Relaxed structures from a DFT study of the aqueous cleavage of the In-O bond of In(OH)2(H2O)-OSn(OH)3 (a cluster model of an oxide of In, Ga, Zn or Sn, such as IGZO or ITO) by acid hydrolysis with H3O⁺; 3 further explicit waters, hydrolysis

They can include metastable forms and fragments. Learned potentials proposed many of the starting structures.

The reactants' complex (16 H, 1 In, 11 O and 1 Sn atoms, charge +1, singlet), relaxed in B3LYP-D4 in a continuum of water:
29
pbc="F F F"
O 1.69 1 -3.525
Sn 1.022 1.037 -1.604
O 2.33 2.363 -0.87
O 1.376 -0.957 -1.429
O 0.287 0.915 0.372
In -1.23 -0.37 1.207
O -2.566 0.634 -0.296
O -2.744 -1.348 2.202
O 0.442 -1.138 2.489
O -1.523 1.36 2.668
O -0.874 1.583 -2.038
O 2.511 -1.666 0.949
O -0.742 -1.997 -0.273
H 1.642 1.882 -3.929
H 2.948 2.643 -1.566
H 1.746 -1.343 -2.24
H -3.216 0.032 -0.694
H -2.797 -2.264 1.89
H 1.262 -1.36 1.944
H 0.206 -1.945 2.976
H -1.347 2.236 2.284
H -2.417 1.413 3.047
H -1.458 -2.159 -0.908
H -1.045 1.564 -2.994
H -2.007 1 -1.052
H 2.19 -1.399 0.051
H 3.273 -1.094 1.129
H 0.056 -1.712 -0.813
H 0.987 1.088 1.022

The products' complex (16 H, 1 In, 11 O and 1 Sn atoms, charge +1, singlet), relaxed in B3LYP-D4 in a continuum of water:
29
pbc="F F F"
O 0.354 -1.087 -3.948
Sn 0.233 -0.504 -2.039
O -0.694 1.286 -2.406
O 1.113 -2.137 -1.126
O -1.502 -1.059 -1.117
In 0.188 -0.133 2.116
O 1.103 1.436 0.932
O 0.673 -0.218 4.084
O 1.693 -1.533 1.319
O -1.231 -1.594 1.351
O 1.863 0.539 -1.376
O -1.123 2.58 -0.103
O -1.625 1.188 2.099
H 0.82 -1.936 -4.02
H -0.133 1.872 -2.94
H 0.544 -2.923 -1.153
H 1.505 1.076 0.067
H 0.105 0.389 4.584
H 2.601 -1.186 1.329
H 1.492 -1.804 0.351
H -1.384 -1.414 0.345
H -0.907 -2.508 1.42
H -2.461 0.694 2.136
H 2.621 -0.057 -1.255
H 0.411 2.071 0.611
H -1.025 2.138 -0.997
H -1.379 3.5 -0.265
H -1.646 1.733 1.262
H -2.207 -0.407 -1.26
